Relaxed surfaces of Ba4Ga2O7 (P21/c)

Miller indices refer to the conventional cell with roughly a = 17.7 Å, b = 10.7 Å, c = 7.3 Å, beta = 99.0°. A slab's termination, or an adsorbate's site, needn't be the most stable one. Unless it was free, the lattice is the bulk crystal's, which may come from another functional.

A (10-1) slab (48 Ba, 24 Ga and 84 O atoms), relaxed in r2SCAN with the first 79 atoms held:
156
Lattice="10.6834 0 0 0 18.1054 0 0 0 31.9319" pbc="T T F"
O 5.342 0.925 12.439
O 3.367 3.563 12.703
Ga 10.043 5.79 12.677
Ba 5.825 5.539 12.751
O 2.346 13.982 12.807
O 7.235 12.906 12.867
O 4.66 11.472 12.984
Ba 0.899 2.506 13.131
Ba 3.051 17.451 13.072
O 0.025 7.52 13.255
Ga 4.554 2.376 13.409
O 10.028 14.571 13.45
Ba 8.156 8.512 13.457
O 1.713 10.167 13.533
O 9.017 1.365 13.674
Ba 2.288 5.756 13.93
Ga 6.101 12.01 14.016
O 6.07 3.178 14.117
O 10.316 4.669 14.103
Ba 4.226 8.981 14.204
Ba 9.568 11.9 14.2
O 4.974 16.211 14.302
O 0.729 17.702 14.287
Ga 0.759 8.871 14.388
Ba 7.63 15.125 14.475
O 3.676 1.41 14.73
O 7.054 10.713 14.872
Ba 2.815 12.369 14.948
Ga 9.896 0.399 14.996
O 4.687 6.309 14.955
O 5.366 13.361 15.149
Ba 6.241 0.27 15.274
Ba 8.393 3.429 15.333
O 10.001 9.408 15.421
O 1.894 7.975 15.538
O 7.688 6.898 15.598
Ga 4.702 15.09 15.728
Ba 0.483 15.342 15.654
O 8.709 17.318 15.701
O 0 1.85 15.966
O 1.975 4.488 16.23
Ga 5.982 6.715 16.204
Ba 10.2 6.464 16.278
O 2.995 14.907 16.334
O 8.79 13.831 16.394
O 0.682 12.397 16.511
Ba 2.291 0.271 16.599
Ba 4.443 3.431 16.658
O 5.317 8.445 16.783
Ga 0.788 3.301 16.936
Ba 7.869 9.437 16.984
O 5.997 15.496 16.977
O 3.629 11.092 17.06
O 7.008 2.29 17.202
Ba 3.053 6.681 17.457
Ga 9.924 12.935 17.544
O 9.955 4.103 17.645
O 5.71 5.594 17.63
Ba 1.116 9.906 17.732
Ba 6.458 12.825 17.728
O 4.613 0.522 17.815
O 0.368 17.137 17.829
Ga 4.583 9.796 17.916
Ba 8.395 16.05 18.002
O 1.666 2.335 18.258
O 8.971 11.638 18.399
Ga 6.129 1.324 18.523
O 0.655 7.234 18.482
Ba 2.527 13.294 18.475
O 10.659 14.286 18.677
Ba 9.784 1.195 18.801
Ba 7.632 4.354 18.86
O 6.024 10.333 18.948
O 8.337 7.823 19.125
O 3.448 8.9 19.065
O 7.316 0.138 19.229
Ba 4.858 16.267 19.181
Ga 0.64 16.016 19.255
O 5.342 2.775 19.493
O 4.846 4.102 8.132
O 7.889 5.17 8.878
Ba 4.788 1.875 9.051
O 2.006 2.625 9.134
Ga 6.103 4.895 9.152
Ba 10.061 4.211 9.311
Ba 2.303 16.074 9.647
O 8.34 11.967 9.729
O 5.426 6.607 9.797
O 0.614 10.328 9.858
O 6.726 0.522 10.022
Ba 7.856 7.484 10.009
Ga 1.036 1.499 10.051
Ba 3.204 4.765 10.302
O 3.864 9.5 10.379
Ga 9.759 11.049 10.465
O 10.152 2.037 10.74
O 5.752 3.816 10.673
Ba 8.534 14.09 10.85
O 0.348 15.259 10.783
O 1.542 18.089 10.822
Ga 4.608 7.929 10.874
O 4.405 16.535 10.882
Ba 1.188 8.194 10.984
Ba 6.378 10.778 10.99
O 0.506 5.423 11.21
O 8.834 9.673 11.326
Ba 2.419 11.397 11.335
Ga 5.973 17.541 11.272
Ba 7.528 2.328 11.713
O 10.548 12.427 11.694
O 3.394 6.96 11.884
O 6.056 8.342 11.981
O 7.196 16.321 11.972
Ba 9.731 17.345 12.005
O 8.357 6.067 12.065
Ga 0.617 14.094 12.217
Ba 4.918 14.461 12.417
Ba 5.788 7.321 19.632
Ga 10.061 7.658 19.748
O 2.363 15.676 19.706
O 4.661 13.376 19.816
O 7.272 14.711 19.854
O 3.564 5.474 19.969
Ba 0.9 4.292 20.114
O 0.121 9.37 20.183
Ba 3.227 1.465 20.52
O 1.864 12.057 20.503
O 9.178 3.426 20.56
Ga 4.81 4.274 20.718
Ba 8.271 10.373 20.667
O 10.23 16.324 20.712
O 6.345 5.311 20.993
Ba 4.273 11.017 20.973
Ba 9.456 13.631 20.988
Ga 6.053 13.84 20.975
O 10.419 6.507 21.14
Ba 2.142 7.623 21.127
O 4.962 17.934 21.132
Ga 0.927 10.716 21.409
O 0.681 1.956 21.549
O 6.849 12.315 21.533
Ba 7.488 16.986 21.573
Ba 2.766 14.452 21.918
O 10.091 11.481 22.021
O 5.196 15.158 22
Ga 9.586 2.416 22.071
O 4.284 3.191 22.06
O 2.329 9.803 22.168
O 8.816 0.767 22.257
Ba 8.456 5.488 22.438
Ga 4.613 16.987 22.708
Ba 0.507 17.82 22.678
O 2.818 16.737 22.927
Ba 6.365 1.933 23.089
O 8.809 3.394 23.413
O 5.949 17.667 23.696

A (001) slab (96 Ba, 48 Ga and 168 O atoms), relaxed in r2SCAN with the first 134 atoms held:
312
Lattice="17.7202 0 0 0 21.3668 0 0 0 30.3117" pbc="T T F"
O 4.493 5.997 12.399
O 4.493 16.68 12.399
O 10.014 6.024 12.647
O 8.598 8.971 12.631
O 10.014 16.707 12.647
O 8.598 19.654 12.631
O 15.766 6.07 12.719
O 15.766 16.754 12.719
Ba 1.174 6.241 12.816
Ba 7.243 6.458 12.775
O 2.314 8.709 12.844
Ba 1.174 16.924 12.816
Ba 7.243 17.141 12.775
O 2.314 19.392 12.844
O 17.632 3.676 12.86
Ga 7.068 9.924 12.9
O 17.632 14.359 12.86
Ga 7.068 20.608 12.9
Ba 13.057 5.825 13.033
Ga 0.945 9.896 13.019
Ga 12.797 10.043 13.001
Ba 13.057 16.508 13.033
Ga 0.945 20.579 13.019
Ga 12.797 20.727 13.001
O 11.376 3.448 13.111
O 11.376 14.131 13.111
O 4.778 2.995 13.224
O 4.778 13.679 13.224
O 12.387 8.337 13.484
O 12.387 19.02 13.484
O 5.789 8.79 13.597
O 5.789 19.473 13.597
Ba 4.108 0.483 13.675
Ga 16.22 4.554 13.688
Ga 4.368 4.702 13.707
Ba 4.108 11.167 13.675
Ga 16.22 15.237 13.688
Ga 4.368 15.385 13.707
Ga 10.096 4.583 13.808
O 17.253 9.017 13.847
Ga 10.096 15.266 13.808
O 17.253 19.701 13.847
Ba 15.99 0.899 13.892
Ba 9.922 1.116 13.933
O 14.85 3.367 13.863
Ba 15.99 11.582 13.892
Ba 9.922 11.799 13.933
O 14.85 14.05 13.863
O 1.399 0.729 13.989
O 1.399 11.412 13.989
O 7.151 0.682 14.061
O 8.566 3.629 14.077
O 7.151 11.365 14.061
O 8.566 14.312 14.077
O 12.672 0.655 14.308
O 12.672 11.338 14.308
O 2.772 4.974 14.569
O 2.772 15.657 14.569
Ba 3.838 7.63 14.843
Ba 10.055 7.869 14.805
Ba 3.838 18.314 14.843
Ba 10.055 18.552 14.805
O 5.724 5.366 14.926
O 5.724 16.05 14.926
Ba 15.464 7.632 15.108
Ba 15.464 18.316 15.108
Ba 1.145 3.051 15.204
O 17.164 5.342 15.156
Ba 1.145 13.734 15.204
O 17.164 16.025 15.156
O 10.884 5.317 15.385
O 10.884 16.001 15.385
Ba 6.554 2.815 15.507
Ba 12.771 3.053 15.469
Ba 6.554 13.498 15.507
Ba 12.771 13.737 15.469
O 13.837 5.71 15.743
O 13.837 16.393 15.743
O 3.937 10.028 16.004
O 3.937 20.712 16.004
O 8.043 7.054 16.235
O 8.043 17.738 16.235
O 9.458 10.001 16.251
O 15.21 9.955 16.323
O 15.21 20.638 16.323
O 9.458 20.685 16.251
O 1.758 7.316 16.449
Ba 6.687 9.568 16.379
Ba 0.618 9.784 16.42
O 1.758 18 16.449
Ba 6.687 20.251 16.379
Ba 0.618 20.468 16.42
O 17.076 1.666 16.465
Ga 6.512 6.101 16.504
O 17.076 12.349 16.465
Ga 6.512 16.784 16.504
Ga 12.241 5.982 16.605
Ga 0.389 6.129 16.623
Ba 12.501 10.2 16.637
Ga 12.241 16.665 16.605
Ga 0.389 16.813 16.623
Ba 12.501 20.883 16.637
O 10.82 1.894 16.715
O 10.82 12.577 16.715
O 4.222 2.346 16.828
O 4.222 13.03 16.828
O 11.831 7.688 17.088
O 11.831 18.371 17.088
O 5.233 7.235 17.201
O 5.233 17.919 17.201
Ga 3.812 0.64 17.311
Ga 15.664 0.788 17.292
Ba 3.552 4.858 17.279
Ga 3.812 11.323 17.311
Ga 15.664 11.471 17.292
Ba 3.552 15.542 17.279
Ga 9.54 0.759 17.412
Ga 9.54 11.442 17.412
O 14.294 1.975 17.467
Ba 9.366 4.226 17.537
Ba 15.434 4.443 17.496
O 16.697 7.008 17.451
O 14.294 12.658 17.467
Ba 9.366 14.909 17.537
Ba 15.434 15.126 17.496
O 16.697 17.691 17.451
O 0.843 4.613 17.593
O 0.843 15.296 17.593
O 8.01 1.713 17.681
O 6.595 4.66 17.665
O 8.01 12.396 17.681
O 6.595 15.343 17.665
O 12.116 4.687 17.912
O 12.116 15.37 17.912
Ba 16.417 7.303 7.902
Ba 15.761 18.245 7.912
O 0.391 5.657 8.045
Ba 13.478 13.804 8.046
Ba 13.563 3.304 8.111
Ba 7.334 2.333 8.202
O 6.916 4.717 8.431
O 12.125 5.221 8.36
Ba 7.418 12.946 8.367
O 12.014 15.764 8.442
O 14.953 15.969 8.354
O 5.998 0.176 8.491
O 15.013 5.454 8.646
O 6.157 10.855 8.57
O 16.248 9.86 9.064
O 16.167 20.541 9.075
Ga 7.591 6.11 9.244
O 2.763 18.248 9.222
Ba 1.504 20.692 9.198
O 2.941 7.292 9.331
O 10.445 9.88 9.259
Ga 13.419 16.55 9.328
O 10.305 20.683 9.297
O 0.385 1.7 9.427
Ga 1.45 6.231 9.411
O 9.238 17.667 9.409
O 11.942 1.917 9.491
Ga 13.415 5.982 9.459
Ba 1.408 9.542 9.491
Ba 13.505 10.174 9.506
O 11.855 12.623 9.549
O 0.163 12.702 9.491
Ba 7.839 20.097 9.472
O 9.217 6.644 9.604
Ga 7.75 16.79 9.576
Ga 1.479 17.096 9.57
O 17.486 17.581 9.615
O 13.724 18.36 9.628
Ba 13.47 20.999 9.559
Ba 7.925 9.394 9.669
Ga 16.631 0.76 9.935
O 15.17 1.861 9.947
Ba 4.449 5.04 9.882
Ga 5.066 11.41 9.946
Ga 16.593 11.49 9.852
O 15.037 12.504 9.857
O 5.345 13.236 9.893
O 7.626 15.056 9.895
Ga 5.092 0.789 9.954
O 5.469 2.583 9.991
Ba 16.817 4.206 10.031
O 13.44 7.693 10.11
Ba 4.516 15.59 10.094
O 6.323 17.73 10.113
Ga 10.561 0.884 10.167
Ba 10.581 4.371 10.215
Ga 10.593 11.429 10.19
O 9.028 1.921 10.316
O 6.43 7.051 10.257
O 0.166 7.327 10.27
Ba 10.525 14.929 10.295
Ba 16.4 14.911 10.295
O 8.975 12.302 10.352
O 3.429 0.271 10.524
O 3.406 10.896 10.489
O 1.848 15.598 10.471
O 1.826 4.784 10.553
O 13.168 4.684 10.802
O 13.436 15.399 10.794
Ba 10.843 8.057 11.071
Ba 10.775 18.837 11.062
Ba 4.368 8.385 11.184
Ba 4.361 19.126 11.159
Ba 1.796 2.384 11.449
O 6.179 10.68 11.406
Ba 1.691 12.926 11.371
O 0.012 21.208 11.445
O 6.215 21.329 11.372
Ba 15.92 8.331 11.489
O 0.027 10.663 11.483
Ba 15.989 19.046 11.46
O 11.465 0.101 11.763
Ba 13.34 2.362 11.848
O 11.437 10.76 11.801
Ba 13.31 12.97 11.846
Ba 7.075 2.497 11.99
Ba 7.088 13.202 11.954
O 14.348 10.373 12.078
O 14.37 20.96 12.079
O 2.239 0.406 18.232
O 2.26 10.993 18.234
Ba 9.533 18.87 18.322
Ba 9.521 8.165 18.358
Ba 3.299 8.397 18.465
O 5.171 10.606 18.511
Ba 3.269 19.005 18.464
O 5.144 21.265 18.549
O 16.581 10.704 18.828
Ba 0.688 13.036 18.822
O 10.394 0.038 18.94
O 16.596 0.159 18.866
Ba 0.62 2.321 18.851
Ba 14.917 8.44 18.94
O 10.43 10.687 18.906
Ba 14.812 18.983 18.863
Ba 12.241 12.982 19.128
Ba 12.248 2.241 19.153
Ba 5.834 2.53 19.25
Ba 5.766 13.31 19.241
O 3.173 5.968 19.518
O 3.441 16.683 19.51
O 14.76 5.769 19.841
O 13.203 10.47 19.822
O 14.783 16.583 19.759
O 13.179 21.095 19.787
Ba 6.083 6.438 20.017
Ba 0.209 6.455 20.017
O 7.634 9.064 19.959
O 16.442 14.04 20.041
O 7.58 19.446 19.995
Ga 6.016 9.938 20.122
O 10.179 14.315 20.055
Ba 6.027 16.996 20.097
Ga 6.047 20.482 20.145
O 10.285 3.637 20.199
Ba 12.093 5.777 20.217
O 3.168 13.673 20.202
Ba 17.512 17.16 20.281
O 11.14 18.784 20.321
O 8.982 6.311 20.417
O 11.263 8.131 20.419
Ga 11.543 9.957 20.366
Ba 12.16 16.327 20.429
O 1.439 19.505 20.365
Ga 11.517 20.578 20.358
Ga 17.698 20.606 20.377
O 1.572 8.863 20.455
Ga 0.015 9.877 20.46
Ba 8.684 11.973 20.643
O 2.885 3.006 20.684
O 16.843 3.786 20.697
Ga 15.13 4.271 20.742
Ga 8.858 4.577 20.736
O 7.392 14.722 20.707
Ba 3.138 0.367 20.753
Ba 8.77 1.27 20.84
O 4.753 8.744 20.763
O 16.446 8.665 20.82
Ba 3.103 11.193 20.805
Ba 15.2 11.824 20.82
O 4.667 19.45 20.82
O 7.37 3.7 20.903
Ga 15.158 15.135 20.901
Ga 3.194 15.384 20.853
O 16.224 19.667 20.885
O 6.303 0.684 21.014
Ga 3.19 4.817 20.983
O 13.668 14.075 20.981
Ba 15.105 0.674 21.114
O 13.846 3.119 21.09
O 6.163 11.487 21.053
Ga 9.018 15.257 21.067
O 0.442 0.826 21.236
O 0.361 11.507 21.248
O 10.451 10.512 21.742
O 1.596 15.913 21.666
O 10.61 21.191 21.821
O 4.594 5.603 21.87
Ba 9.191 8.421 21.945
O 9.692 16.65 21.881
O 1.656 5.398 21.958
O 4.484 16.146 21.952
Ba 9.275 19.034 22.109
Ba 3.046 18.063 22.201
Ba 3.13 7.563 22.266
O 16.218 15.71 22.267
Ba 0.847 3.122 22.4
Ba 0.192 14.064 22.41

A (102) slab (72 Ba, 36 Ga and 126 O atoms), relaxed in r2SCAN with the first 84 atoms held:
234
Lattice="10.6834 0 0 0 37.256 0 0 0 25.8084" pbc="T T F"
O 1.666 1.583 11.051
O 3.676 20.211 11.051
O 10.659 13.665 11.328
O 5.366 32.293 11.328
O 7.688 6.849 11.455
Ba 4.226 9.354 11.491
O 8.337 25.477 11.455
Ba 1.116 27.982 11.491
O 9.955 3.386 11.552
Ga 0.759 9.159 11.58
O 1.713 10.712 11.612
O 6.07 22.014 11.552
Ga 4.583 27.787 11.58
O 3.629 29.34 11.612
Ba 10.2 6.105 11.767
Ga 5.982 6.354 11.85
Ba 8.395 15.5 11.775
Ba 5.825 24.733 11.767
Ga 10.043 24.982 11.85
Ba 7.63 34.128 11.775
O 4.66 12.098 11.902
Ba 2.291 18.211 11.942
O 0.682 30.726 11.902
Ba 3.051 36.839 11.942
O 1.894 7.769 12.017
O 3.448 26.397 12.017
O 5.342 1.243 12.318
O 0.368 16.492 12.25
O 0 19.871 12.318
O 4.974 35.12 12.25
O 5.71 4.621 12.386
O 10.316 23.249 12.386
O 7.235 13.344 12.62
O 8.79 31.972 12.62
Ba 7.632 2.902 12.694
O 10.001 9.015 12.735
Ba 8.393 21.53 12.694
O 6.024 27.643 12.735
Ga 0.64 14.76 12.787
Ga 4.702 33.388 12.787
Ba 3.053 5.614 12.861
Ba 4.858 15.008 12.869
Ba 2.288 24.242 12.861
Ba 0.483 33.636 12.869
O 7.054 10.401 13.024
O 8.971 29.029 13.024
Ba 9.568 11.759 13.146
Ga 6.101 11.954 13.057
O 4.613 17.727 13.085
Ba 6.458 30.387 13.146
Ga 9.924 30.582 13.057
O 0.729 36.355 13.085
O 2.346 14.264 13.182
O 2.995 32.892 13.182
O 5.317 7.448 13.308
O 0.025 26.076 13.308
O 9.017 0.902 13.585
O 7.008 19.53 13.585
Ba 0.899 2.15 13.786
Ba 4.443 20.778 13.786
Ga 4.554 1.885 13.941
Ga 0.788 20.513 13.941
O 3.367 3.263 14.034
O 0.655 5.487 14.019
Ba 7.869 8.15 14.038
Ba 2.815 11.72 14.027
O 10.028 14.384 14.046
O 7.316 16.608 14.031
O 1.975 21.891 14.034
O 4.687 24.115 14.019
Ba 8.156 26.778 14.038
Ba 2.527 30.348 14.027
O 5.997 33.012 14.046
O 8.709 35.236 14.031
Ga 6.129 17.985 14.124
Ga 9.896 36.613 14.124
Ba 9.784 17.72 14.279
Ba 6.241 36.348 14.279
O 3.676 0.34 14.48
O 1.666 18.968 14.48
O 5.366 12.422 14.757
O 10.659 31.05 14.757
Ba 1.116 8.112 14.919
Ba 4.226 26.74 14.919
O 3.789 8.163 7.756
O 1.552 26.791 7.756
O 8.414 8.344 8.091
Ba 0.396 10.739 8.135
O 7.611 26.972 8.091
Ba 4.945 29.367 8.135
Ba 6.075 6.96 8.317
Ga 4.129 9.817 8.297
Ba 7.224 16.315 8.3
Ba 9.95 25.588 8.317
Ga 1.213 28.445 8.297
Ba 8.801 34.943 8.3
O 2.852 11.017 8.503
O 5.275 14.657 8.488
O 2.489 29.645 8.503
O 0.067 33.285 8.488
Ba 2.009 0.823 8.552
O 6.184 4.582 8.614
O 0.546 13.15 8.585
Ba 3.332 19.451 8.552
O 9.841 23.21 8.614
O 4.795 31.778 8.585
Ga 9.744 7.465 8.769
Ga 6.281 26.093 8.769
O 0.178 2.45 8.866
Ba 8.55 3.691 8.915
O 4.983 17.66 8.859
O 5.164 21.078 8.866
Ba 7.475 22.319 8.915
O 0.359 36.288 8.859
O 10.317 5.841 8.994
O 5.708 24.469 8.994
Ba 2.315 6.68 9.344
O 5.609 10.058 9.323
O 8.603 14.533 9.316
Ba 3.027 25.308 9.344
O 10.416 28.686 9.323
O 7.422 33.161 9.316
Ba 0.482 16.19 9.539
Ba 4.859 34.818 9.539
Ga 4.572 15.977 9.586
Ga 0.77 34.605 9.586
O 4.519 0.228 9.662
Ba 6.398 12.822 9.735
Ga 9.804 13.203 9.71
O 0.823 18.856 9.662
Ba 9.627 31.45 9.735
Ga 6.221 31.831 9.71
O 0.106 8.619 9.826
O 5.236 27.247 9.826
O 8.993 11.588 9.946
O 7.032 30.215 9.946
Ba 4.747 3.433 10.237
Ba 0.595 22.061 10.237
O 7.23 1.963 10.316
Ba 2.527 12.973 10.3
O 2.9 15.797 10.282
O 8.816 17.667 10.295
O 8.795 20.591 10.316
Ba 2.815 31.601 10.3
O 2.442 34.425 10.282
O 7.209 36.295 10.295
Ga 0.813 3.143 10.477
Ba 7.915 9.45 10.498
Ga 4.529 21.771 10.477
Ba 8.11 28.078 10.498
Ga 6.12 0.52 10.563
O 2.039 4.521 10.598
O 4.694 6.824 10.586
Ga 9.905 19.148 10.563
O 3.303 23.149 10.598
O 0.647 25.452 10.586
O 6.018 15.91 10.83
O 10.007 34.538 10.83
Ba 9.729 0.303 10.856
Ba 6.296 18.931 10.856
O 6.096 2.067 15.008
O 9.929 20.695 15.008
O 8.252 5.604 15.11
Ga 4.617 7.913 15.084
O 7.773 24.232 15.11
Ga 0.724 26.541 15.084
Ba 5.642 4.842 15.238
Ba 7.557 14.243 15.184
Ba 10.383 23.47 15.238
Ba 8.468 32.871 15.184
Ga 10.049 5.14 15.299
O 3.818 9.59 15.35
Ga 5.976 23.768 15.299
O 1.524 28.218 15.35
O 3.344 6.639 15.363
Ba 2.771 16.664 15.446
O 1.998 25.267 15.363
Ba 2.571 35.292 15.446
O 10.246 3.368 15.712
O 5.779 21.996 15.712
O 8.871 12.034 15.87
O 5.582 18.612 15.902
O 7.154 30.662 15.87
O 10.443 37.24 15.902
O 0.863 10.723 15.984
O 4.479 29.351 15.984
Ba 8.415 1.767 16.121
O 6.156 7.865 16.118
O 5.089 15.017 16.09
Ba 7.61 20.395 16.121
O 9.869 26.493 16.118
O 0.253 33.645 16.09
Ba 6.46 10.505 16.213
Ba 9.565 29.133 16.213
Ga 9.813 10.587 16.297
O 2.711 13.049 16.338
Ga 6.212 29.215 16.297
O 2.631 31.677 16.338
Ga 4.539 13.301 16.35
Ba 0.259 13.858 16.357
Ga 0.803 31.929 16.35
Ba 5.083 32.486 16.357
O 8.901 9.112 16.524
O 0.392 16.536 16.47
O 7.125 27.74 16.524
O 4.949 35.164 16.47
Ba 2.204 4.529 16.571
O 10.62 6.343 16.65
Ba 3.137 23.157 16.571
O 5.405 24.971 16.65
Ga 1.174 0.492 16.99
Ga 4.168 19.12 16.99
O 2.008 1.992 17.131
O 3.334 20.62 17.131
Ba 4.551 1.517 17.175
O 4.613 3.844 17.237
Ba 0.79 20.145 17.175
O 0.729 22.472 17.237
Ga 9.517 16.735 17.338
Ga 6.508 35.363 17.338
Ba 8.298 6.828 17.362
O 8.668 18.287 17.391
Ba 7.727 25.456 17.362
O 7.357 36.915 17.391
Ba 2.963 10.732 17.509
O 8.585 15.224 17.452
Ba 2.378 29.36 17.509
O 7.44 33.852 17.452
O 5.053 12.054 17.601
O 0.289 30.682 17.601
Ba 6.179 16.614 17.667
O 3.747 17.556 17.701
Ba 9.846 35.242 17.667
O 1.595 36.184 17.701

A (101) slab (48 Ba, 24 Ga and 84 O atoms), relaxed in r2SCAN with the first 56 atoms held:
156
Lattice="10.6834 0 0 0 20.1642 0 0 0 28.2506" pbc="T T F"
O 1.666 18.907 11.911
O 1.975 1.699 11.969
O 0.025 5.947 11.965
O 8.971 8.905 12.188
O 4.687 3.893 12.332
O 8.79 11.874 12.29
Ba 3.051 16.785 12.449
Ba 6.458 10.222 12.538
Ga 9.924 10.43 12.484
O 4.974 15.039 12.46
O 9.955 0.435 12.711
Ga 4.702 13.241 12.695
Ba 8.156 6.515 12.804
Ba 0.483 13.472 12.818
O 2.995 12.685 13
O 5.342 18.357 13.102
O 7.688 3.864 13.204
Ba 10.2 3.078 13.386
Ba 2.527 10.035 13.4
Ga 5.982 3.309 13.509
O 0.729 16.114 13.493
O 5.71 1.51 13.743
Ga 0.759 6.119 13.72
Ba 4.226 6.327 13.666
Ba 7.632 19.928 13.754
O 1.894 4.675 13.914
O 5.997 12.656 13.871
O 1.713 7.645 14.016
O 10.659 10.602 14.238
O 8.709 14.85 14.235
O 9.017 17.806 14.292
Ba 3.053 2.408 14.38
O 4.66 8.961 14.537
Ga 9.896 16.192 14.561
Ba 6.241 15.905 14.669
Ba 0.899 19.002 14.702
O 10.001 5.781 14.834
Ga 4.554 18.714 14.81
Ba 8.395 12.334 14.991
O 5.317 4.14 15.132
O 3.676 17.1 15.078
O 3.367 20.056 15.136
O 7.054 7.097 15.355
O 0.655 2.086 15.5
O 7.235 10.067 15.457
O 0.368 13.232 15.628
Ba 2.291 14.978 15.617
Ba 9.568 8.415 15.705
Ga 6.101 8.622 15.651
Ga 0.64 11.433 15.862
O 6.07 18.792 15.878
Ba 7.869 4.707 15.971
Ba 4.858 11.664 15.985
O 2.346 10.878 16.167
O 0 16.549 16.269
O 8.337 2.057 16.371
Ba 2.767 6.235 8.17
O 3.58 0.512 8.312
Ba 8.97 15.468 8.388
O 8.707 1.224 8.502
Ba 0.43 2.627 8.535
O 4.661 12.752 8.492
O 0.203 13.772 8.479
O 8.589 18.347 8.547
O 3.142 3.672 8.564
Ba 6.271 19.749 8.573
Ga 4.085 2.171 8.661
O 5.019 7.226 8.886
O 10.037 9.141 8.948
Ga 9.461 19.816 8.903
O 0.58 5.266 9.075
Ba 7.755 8.315 9.235
O 7.363 13.675 9.208
O 0.642 16.716 9.243
Ba 2.281 18.503 9.167
Ga 6.173 12.214 9.34
Ba 9.568 11.647 9.393
O 5.64 2.152 9.555
O 7.077 10.662 9.551
Ga 0.879 14.919 9.737
Ba 4.867 15.009 9.695
O 0.333 0.094 9.757
Ba 5.767 5.061 10.137
Ba 2.925 11.858 10.071
O 8.246 5.624 10.242
O 4.69 18.105 10.204
Ga 9.973 5.117 10.366
Ga 4.44 7.858 10.566
Ba 0.802 8.275 10.641
O 2.486 14.658 10.552
O 10.163 3.283 10.739
O 3.166 6.464 10.745
Ba 7.883 2.081 10.809
O 10.037 14.855 10.921
O 3.611 9.411 11.001
O 5.375 12.46 11.128
O 6.899 19.78 11.14
Ba 2.243 4.232 11.224
O 7.311 16.688 11.163
O 0.707 10.791 11.43
Ba 9.841 17.337 11.44
Ga 6.166 18.035 11.358
Ga 0.766 0.338 11.638
Ba 4.299 0.43 11.679
O 5.832 7.33 11.741
Ba 7.648 14.124 11.786
Ba 5.831 1.234 16.422
Ba 2.788 8.339 16.456
Ga 10.056 1.515 16.677
Ba 1.193 4.63 16.726
O 4.646 14.212 16.759
Ga 4.594 4.313 16.876
Ba 8.431 17.978 16.923
O 10.024 10.803 17.049
O 10.399 19.953 17.142
O 3.542 2.784 17.173
O 3.638 5.819 17.255
O 5.368 8.837 17.393
O 7.043 15.947 17.431
Ba 2.353 0.357 17.471
O 7.422 12.973 17.536
Ga 6.198 14.308 17.785
O 0.709 6.991 17.923
Ba 10.139 13.854 17.96
Ga 0.805 16.785 18.013
Ba 4.355 16.904 18.007
O 5.979 4.082 18.108
O 1.885 15.307 18.145
O 10.517 2.575 18.27
Ba 7.463 10.59 18.252
O 1.93 18.225 18.291
O 8.861 5.24 18.513
Ba 6.437 6.77 18.541
Ga 9.745 6.775 18.555
O 8.752 8.251 18.651
O 2.678 9.099 18.972
O 5.751 1.03 19.083
Ba 8.065 2.799 19.087
Ga 4.48 9.422 19.126
O 5.01 11.138 19.053
O 9.945 16.979 19.065
Ba 0.473 10.188 19.214
Ba 3.274 13.219 19.188
Ga 1.08 2.728 19.546
O 0.844 12.492 19.457
O 5.508 14.801 19.467
O 6.252 18.183 19.621
Ba 4.197 2.825 19.748
Ba 2.726 6.707 19.729
Ga 6.766 19.856 19.723
Ba 10.666 19.367 19.801
O 1.883 4.256 19.869
O 1.94 1.237 19.97
Ba 7.536 16.114 20.014
O 8.384 0.318 20.124
O 4.977 7.93 20.109
